Relaxed structures from a DFT study of the reaction BCl* → B* + Cl* (decomposition of an adsorbed fragment; the group's Cl moves to a surface Si atom that is two bonds from its site) bridging the two atoms of one dimer (Si and Si) on otherwise clean Si(001)-2×1

They can include metastable forms and reference structures, such as a clean host or a free molecule. Learned potentials proposed many of the starting structures, and made any amorphous part.

A slab (BClH32Si112), relaxed in r2SCAN+rVV10 with the first 64 atoms held:
146
Lattice="15.3748 0 0 0 15.3748 0 0 0 25" pbc="T T F"
H 1.922 0.789 6
H 5.766 0.789 6
H 9.609 0.789 6
H 13.453 0.789 6
H 1.922 3.055 6
H 5.766 3.055 6
H 9.609 3.055 6
H 13.453 3.055 6
H 1.922 4.633 6
H 5.766 4.633 6
H 9.609 4.633 6
H 13.453 4.633 6
H 1.922 6.899 6
H 5.766 6.899 6
H 9.609 6.899 6
H 13.453 6.899 6
H 1.922 8.476 6
H 5.766 8.476 6
H 9.609 8.476 6
H 13.453 8.476 6
H 1.922 10.742 6
H 5.766 10.742 6
H 9.609 10.742 6
H 13.453 10.742 6
H 1.922 12.32 6
H 5.766 12.32 6
H 9.609 12.32 6
H 13.453 12.32 6
H 1.922 14.586 6
H 5.766 14.586 6
H 9.609 14.586 6
H 13.453 14.586 6
Si 1.922 1.922 6.968
Si 5.766 1.922 6.968
Si 9.609 1.922 6.968
Si 13.453 1.922 6.968
Si 1.922 5.766 6.968
Si 5.766 5.766 6.968
Si 9.609 5.766 6.968
Si 13.453 5.766 6.968
Si 1.922 9.609 6.968
Si 5.766 9.609 6.968
Si 9.609 9.609 6.968
Si 13.453 9.609 6.968
Si 1.922 13.453 6.968
Si 5.766 13.453 6.968
Si 9.609 13.453 6.968
Si 13.453 13.453 6.968
Si 0 1.922 8.327
Si 3.844 1.922 8.327
Si 7.687 1.922 8.327
Si 11.531 1.922 8.327
Si 0 5.766 8.327
Si 3.844 5.766 8.327
Si 7.687 5.766 8.327
Si 11.531 5.766 8.327
Si 0 9.609 8.327
Si 3.844 9.609 8.327
Si 7.687 9.609 8.327
Si 11.531 9.609 8.327
Si 0 13.453 8.327
Si 3.844 13.453 8.327
Si 7.687 13.453 8.327
Si 11.531 13.453 8.327
Si 3.862 0 9.688
Si 7.624 0 9.683
Si 11.546 0 9.685
Si 15.311 0 9.681
Si 3.904 3.841 9.679
Si 7.669 3.841 9.682
Si 11.591 3.843 9.683
Si 15.357 3.843 9.683
Si 3.862 7.687 9.687
Si 7.635 7.687 9.686
Si 11.552 7.687 9.686
Si 15.309 7.687 9.685
Si 3.904 11.533 9.679
Si 7.669 11.534 9.682
Si 11.591 11.532 9.683
Si 15.357 11.532 9.684
Si 1.891 0 10.94
Si 9.578 0 10.943
Si 1.952 3.844 10.939
Si 9.633 3.84 10.942
Si 1.891 7.687 10.941
Si 1.952 11.531 10.939
Si 9.633 11.535 10.941
Si 9.59 7.687 10.951
Si 5.74 -0.001 11.147
Si 13.425 0 11.139
Si 5.791 3.832 11.133
Si 13.48 3.844 11.138
Si 5.746 7.687 11.14
Si 13.425 7.687 11.15
Si 5.791 11.542 11.133
Si 13.48 11.531 11.138
Si 1.923 1.922 12.265
Si 9.612 1.92 12.27
Si 1.922 5.765 12.266
Si 9.639 5.761 12.266
Si 1.921 9.61 12.267
Si 9.639 9.615 12.263
Si 1.923 13.452 12.266
Si 9.613 13.455 12.271
Si 13.456 1.921 12.545
Si 5.749 5.753 12.535
Si 5.749 9.621 12.536
Si 13.457 13.454 12.545
Si 5.77 1.92 12.559
Si 13.451 5.757 12.554
Si 13.451 9.617 12.555
Si 5.77 13.454 12.559
Si 0.107 1.816 13.8
Si 7.801 1.797 13.816
Si 3.736 2.028 13.805
Si 11.433 2.022 13.803
Si 3.734 5.654 13.804
Si 11.412 5.658 13.789
Si 7.792 5.764 13.756
Si 0.106 5.871 13.801
Si 0.106 9.502 13.803
Si 7.794 9.609 13.755
Si 3.734 9.723 13.805
Si 11.411 9.717 13.787
Si 3.737 13.348 13.805
Si 11.433 13.354 13.802
Si 0.107 13.557 13.801
Si 7.801 13.577 13.817
Si 2.842 0.001 14.534
Si 10.548 0.001 14.54
Si 0.992 3.843 14.536
Si 2.856 7.688 14.534
Si 0.991 11.53 14.538
Si 8.735 3.792 14.551
Si 8.736 11.582 14.551
Si 8.47 7.687 14.911
Si 10.894 7.688 14.87
Si 0.618 -0.001 15.26
Si 8.328 0 15.283
Si 3.216 3.841 15.266
Si 10.949 3.841 15.257
Si 0.633 7.686 15.258
Si 3.216 11.535 15.267
Si 10.951 11.535 15.254
B 9.724 7.676 16.473
Cl 9.716 7.636 18.185

A slab (BClH32Si112), relaxed in r2SCAN+rVV10 with the first 64 atoms held:
146
Lattice="15.3748 0 0 0 15.3748 0 0 0 25" pbc="T T F"
H 1.922 0.789 6
H 5.766 0.789 6
H 9.609 0.789 6
H 13.453 0.789 6
H 1.922 3.055 6
H 5.766 3.055 6
H 9.609 3.055 6
H 13.453 3.055 6
H 1.922 4.633 6
H 5.766 4.633 6
H 9.609 4.633 6
H 13.453 4.633 6
H 1.922 6.899 6
H 5.766 6.899 6
H 9.609 6.899 6
H 13.453 6.899 6
H 1.922 8.476 6
H 5.766 8.476 6
H 9.609 8.476 6
H 13.453 8.476 6
H 1.922 10.742 6
H 5.766 10.742 6
H 9.609 10.742 6
H 13.453 10.742 6
H 1.922 12.32 6
H 5.766 12.32 6
H 9.609 12.32 6
H 13.453 12.32 6
H 1.922 14.586 6
H 5.766 14.586 6
H 9.609 14.586 6
H 13.453 14.586 6
Si 1.922 1.922 6.968
Si 5.766 1.922 6.968
Si 9.609 1.922 6.968
Si 13.453 1.922 6.968
Si 1.922 5.766 6.968
Si 5.766 5.766 6.968
Si 9.609 5.766 6.968
Si 13.453 5.766 6.968
Si 1.922 9.609 6.968
Si 5.766 9.609 6.968
Si 9.609 9.609 6.968
Si 13.453 9.609 6.968
Si 1.922 13.453 6.968
Si 5.766 13.453 6.968
Si 9.609 13.453 6.968
Si 13.453 13.453 6.968
Si 0 1.922 8.327
Si 3.844 1.922 8.327
Si 7.687 1.922 8.327
Si 11.531 1.922 8.327
Si 0 5.766 8.327
Si 3.844 5.766 8.327
Si 7.687 5.766 8.327
Si 11.531 5.766 8.327
Si 0 9.609 8.327
Si 3.844 9.609 8.327
Si 7.687 9.609 8.327
Si 11.531 9.609 8.327
Si 0 13.453 8.327
Si 3.844 13.453 8.327
Si 7.687 13.453 8.327
Si 11.531 13.453 8.327
Si 3.862 0 9.687
Si 7.624 0 9.681
Si 11.549 -0.001 9.684
Si 15.312 -0.001 9.681
Si 3.903 3.84 9.677
Si 7.675 3.844 9.687
Si 11.585 3.846 9.69
Si 15.357 3.842 9.682
Si 3.861 7.688 9.687
Si 7.635 7.686 9.685
Si 11.552 7.686 9.686
Si 15.308 7.687 9.685
Si 3.905 11.532 9.679
Si 7.667 11.536 9.678
Si 11.594 11.533 9.681
Si 15.355 11.531 9.687
Si 1.891 -0.001 10.94
Si 9.579 0.005 10.938
Si 1.951 3.841 10.938
Si 1.89 7.686 10.941
Si 9.588 7.685 10.95
Si 1.952 11.53 10.939
Si 9.633 11.548 10.93
Si 9.633 3.865 10.966
Si 5.741 -0.001 11.144
Si 5.789 3.829 11.127
Si 13.482 3.838 11.136
Si 5.745 7.683 11.138
Si 5.793 11.537 11.133
Si 13.478 11.527 11.146
Si 13.427 15.369 11.14
Si 13.425 7.683 11.151
Si 9.64 9.626 12.236
Si 1.924 1.92 12.267
Si 9.606 1.924 12.265
Si 1.92 5.762 12.265
Si 9.634 5.788 12.312
Si 1.922 9.609 12.267
Si 1.927 13.451 12.266
Si 9.614 13.462 12.272
Si 13.46 1.915 12.544
Si 5.742 5.747 12.527
Si 5.757 9.613 12.537
Si 5.771 1.92 12.555
Si 13.458 5.749 12.55
Si 13.441 9.61 12.563
Si 5.771 13.452 12.553
Si 13.457 13.45 12.553
Si 7.815 9.613 13.743
Si 0.11 1.809 13.804
Si 7.802 1.802 13.812
Si 3.74 2.028 13.802
Si 11.429 2.007 13.788
Si 3.731 5.649 13.8
Si 11.441 5.681 13.813
Si 7.758 5.783 13.783
Si 0.109 5.865 13.8
Si 0.104 9.501 13.805
Si 3.739 9.717 13.803
Si 11.385 9.714 13.786
Si 3.742 13.344 13.802
Si 11.431 13.349 13.814
Si 0.114 13.554 13.802
Si 7.797 13.582 13.813
Si 0.995 3.838 14.538
Si 2.859 7.684 14.534
Si 1.004 11.525 14.536
Si 2.857 15.373 14.536
Si 10.533 15.368 14.541
Si 8.714 3.808 14.556
Si 8.734 11.591 14.551
Si 10.94 7.706 14.916
Si 8.398 7.706 14.964
Si 10.932 3.83 15.218
Si 8.31 0.004 15.287
Si 3.219 3.838 15.266
Si 0.635 7.682 15.254
Si 3.228 11.53 15.266
Si 10.942 11.527 15.268
Si 0.634 15.369 15.261
B 9.706 7.395 16.404
Cl 9.696 6.237 17.69

A slab (BClH32Si112), relaxed in r2SCAN+rVV10 with the first 64 atoms held:
146
Lattice="15.3748 0 0 0 15.3748 0 0 0 25" pbc="T T F"
H 1.922 0.789 6
H 5.766 0.789 6
H 9.609 0.789 6
H 13.453 0.789 6
H 1.922 3.055 6
H 5.766 3.055 6
H 9.609 3.055 6
H 13.453 3.055 6
H 1.922 4.633 6
H 5.766 4.633 6
H 9.609 4.633 6
H 13.453 4.633 6
H 1.922 6.899 6
H 5.766 6.899 6
H 9.609 6.899 6
H 13.453 6.899 6
H 1.922 8.476 6
H 5.766 8.476 6
H 9.609 8.476 6
H 13.453 8.476 6
H 1.922 10.742 6
H 5.766 10.742 6
H 9.609 10.742 6
H 13.453 10.742 6
H 1.922 12.32 6
H 5.766 12.32 6
H 9.609 12.32 6
H 13.453 12.32 6
H 1.922 14.586 6
H 5.766 14.586 6
H 9.609 14.586 6
H 13.453 14.586 6
Si 1.922 1.922 6.968
Si 5.766 1.922 6.968
Si 9.609 1.922 6.968
Si 13.453 1.922 6.968
Si 1.922 5.766 6.968
Si 5.766 5.766 6.968
Si 9.609 5.766 6.968
Si 13.453 5.766 6.968
Si 1.922 9.609 6.968
Si 5.766 9.609 6.968
Si 9.609 9.609 6.968
Si 13.453 9.609 6.968
Si 1.922 13.453 6.968
Si 5.766 13.453 6.968
Si 9.609 13.453 6.968
Si 13.453 13.453 6.968
Si 0 1.922 8.327
Si 3.844 1.922 8.327
Si 7.687 1.922 8.327
Si 11.531 1.922 8.327
Si 0 5.766 8.327
Si 3.844 5.766 8.327
Si 7.687 5.766 8.327
Si 11.531 5.766 8.327
Si 0 9.609 8.327
Si 3.844 9.609 8.327
Si 7.687 9.609 8.327
Si 11.531 9.609 8.327
Si 0 13.453 8.327
Si 3.844 13.453 8.327
Si 7.687 13.453 8.327
Si 11.531 13.453 8.327
Si 3.869 0.002 9.694
Si 7.647 0.002 9.692
Si 11.559 0 9.684
Si 15.316 -0.001 9.681
Si 3.891 3.841 9.673
Si 7.656 3.848 9.684
Si 11.565 3.844 9.699
Si 15.35 3.839 9.684
Si 3.87 7.686 9.688
Si 7.638 7.686 9.685
Si 11.56 7.688 9.678
Si 15.324 7.689 9.674
Si 3.889 11.533 9.668
Si 7.669 11.527 9.683
Si 11.582 11.529 9.69
Si 15.349 11.535 9.682
Si 1.894 0.002 10.943
Si 1.945 3.839 10.94
Si 1.899 7.684 10.939
Si 9.6 7.667 10.941
Si 1.943 11.535 10.937
Si 9.605 0.014 10.957
Si 9.6 3.84 10.973
Si 9.624 11.522 10.964
Si 5.758 0.016 11.149
Si 13.437 0.002 11.143
Si 5.77 3.832 11.123
Si 13.47 3.819 11.135
Si 5.753 7.674 11.147
Si 13.441 7.69 11.125
Si 5.775 11.545 11.107
Si 13.474 11.553 11.143
Si 1.921 1.922 12.276
Si 9.621 1.921 12.309
Si 1.925 5.762 12.265
Si 9.592 5.781 12.293
Si 1.921 9.611 12.256
Si 9.635 9.57 12.273
Si 1.92 13.452 12.268
Si 9.667 13.456 12.271
Si 5.759 5.738 12.542
Si 13.487 5.755 12.507
Si 5.719 9.631 12.507
Si 13.48 9.62 12.525
Si 5.746 13.452 12.528
Si 5.782 1.934 12.567
Si 13.435 1.911 12.568
Si 13.436 13.466 12.569
Si 11.457 5.652 13.722
Si 7.753 9.653 13.732
Si 0.098 1.81 13.806
Si 11.406 1.87 13.822
Si 3.744 2.04 13.804
Si 7.8 2.082 13.844
Si 3.738 5.644 13.802
Si 7.786 5.571 13.788
Si 0.112 5.865 13.795
Si 0.116 9.507 13.797
Si 3.723 9.728 13.802
Si 11.451 9.737 13.767
Si 3.733 13.346 13.802
Si 7.779 13.5 13.767
Si 11.409 13.491 13.836
Si 0.102 13.566 13.803
Si 2.864 0.009 14.536
Si 8.77 0.09 14.537
Si 0.985 3.834 14.543
Si 2.86 7.682 14.524
Si 0.992 11.541 14.536
Si 8.805 11.572 14.544
Si 8.238 7.642 14.825
Si 11.017 7.676 14.82
Si 10.734 3.805 15.001
Si 10.971 -0.001 15.219
Si 0.635 7.685 15.248
Si 11.005 11.567 15.197
Si 0.642 0 15.259
Si 3.211 3.843 15.273
Si 8.318 3.853 15.332
Si 3.217 11.537 15.272
B 9.632 7.709 16.1
Cl 11.702 3.895 16.849

A slab (BClH32Si112), relaxed in r2SCAN+rVV10 with the first 64 atoms held:
146
Lattice="15.3748 0 0 0 15.3748 0 0 0 25" pbc="T T F"
H 1.922 0.789 6
H 5.766 0.789 6
H 9.609 0.789 6
H 13.453 0.789 6
H 1.922 3.055 6
H 5.766 3.055 6
H 9.609 3.055 6
H 13.453 3.055 6
H 1.922 4.633 6
H 5.766 4.633 6
H 9.609 4.633 6
H 13.453 4.633 6
H 1.922 6.899 6
H 5.766 6.899 6
H 9.609 6.899 6
H 13.453 6.899 6
H 1.922 8.476 6
H 5.766 8.476 6
H 9.609 8.476 6
H 13.453 8.476 6
H 1.922 10.742 6
H 5.766 10.742 6
H 9.609 10.742 6
H 13.453 10.742 6
H 1.922 12.32 6
H 5.766 12.32 6
H 9.609 12.32 6
H 13.453 12.32 6
H 1.922 14.586 6
H 5.766 14.586 6
H 9.609 14.586 6
H 13.453 14.586 6
Si 1.922 1.922 6.968
Si 5.766 1.922 6.968
Si 9.609 1.922 6.968
Si 13.453 1.922 6.968
Si 1.922 5.766 6.968
Si 5.766 5.766 6.968
Si 9.609 5.766 6.968
Si 13.453 5.766 6.968
Si 1.922 9.609 6.968
Si 5.766 9.609 6.968
Si 9.609 9.609 6.968
Si 13.453 9.609 6.968
Si 1.922 13.453 6.968
Si 5.766 13.453 6.968
Si 9.609 13.453 6.968
Si 13.453 13.453 6.968
Si 0 1.922 8.327
Si 3.844 1.922 8.327
Si 7.687 1.922 8.327
Si 11.531 1.922 8.327
Si 0 5.766 8.327
Si 3.844 5.766 8.327
Si 7.687 5.766 8.327
Si 11.531 5.766 8.327
Si 0 9.609 8.327
Si 3.844 9.609 8.327
Si 7.687 9.609 8.327
Si 11.531 9.609 8.327
Si 0 13.453 8.327
Si 3.844 13.453 8.327
Si 7.687 13.453 8.327
Si 11.531 13.453 8.327
Si 3.868 0.001 9.693
Si 7.631 0 9.692
Si 3.899 3.84 9.675
Si 7.662 3.847 9.686
Si 11.576 3.849 9.69
Si 15.359 3.841 9.682
Si 3.868 7.685 9.685
Si 7.638 7.686 9.687
Si 11.56 7.688 9.677
Si 15.32 7.689 9.677
Si 3.896 11.536 9.671
Si 7.671 11.53 9.686
Si 11.586 11.528 9.687
Si 15.356 11.534 9.681
Si 11.542 15.372 9.689
Si 15.313 15.373 9.681
Si 1.892 0.002 10.94
Si 1.951 3.838 10.942
Si 1.898 7.685 10.938
Si 9.602 7.671 10.943
Si 1.948 11.536 10.938
Si 9.582 0.008 10.964
Si 9.619 3.852 10.963
Si 9.633 11.528 10.962
Si 5.776 3.824 11.13
Si 13.477 3.828 11.125
Si 5.749 7.673 11.143
Si 13.436 7.689 11.13
Si 13.479 11.545 11.136
Si 5.78 11.555 11.118
Si 13.426 15.371 11.135
Si 5.747 0.015 11.158
Si 1.92 1.92 12.276
Si 9.553 1.935 12.282
Si 1.922 5.764 12.264
Si 9.586 5.785 12.301
Si 1.919 9.61 12.257
Si 9.636 9.578 12.267
Si 1.92 13.455 12.267
Si 9.609 13.451 12.296
Si 13.45 1.912 12.543
Si 5.756 5.738 12.537
Si 13.478 5.753 12.515
Si 5.714 9.63 12.499
Si 13.473 9.62 12.53
Si 5.795 1.931 12.581
Si 5.762 13.457 12.554
Si 13.448 13.458 12.559
Si 11.446 5.651 13.739
Si 7.749 9.652 13.71
Si 0.098 1.809 13.805
Si 3.745 2.034 13.802
Si 7.821 1.981 13.848
Si 11.405 1.96 13.761
Si 3.736 5.645 13.8
Si 7.773 5.555 13.788
Si 0.109 5.865 13.794
Si 0.112 9.505 13.797
Si 3.722 9.727 13.801
Si 11.441 9.745 13.77
Si 3.732 13.352 13.803
Si 11.425 13.352 13.831
Si 0.105 13.564 13.805
Si 7.779 13.588 13.831
Si 2.852 0.011 14.537
Si 0.982 3.835 14.54
Si 2.855 7.681 14.523
Si 0.992 11.536 14.536
Si 8.725 11.599 14.553
Si 10.483 15.355 14.552
Si 8.227 7.643 14.815
Si 11.007 7.685 14.819
Si 10.646 3.822 15.013
Si 8.273 0.065 15.212
Si 0.627 0 15.266
Si 3.206 3.84 15.265
Si 8.246 3.813 15.313
Si 0.63 7.684 15.25
Si 3.215 11.539 15.267
Si 10.941 11.52 15.267
B 9.615 7.743 16.093
Cl 11.647 3.837 16.847
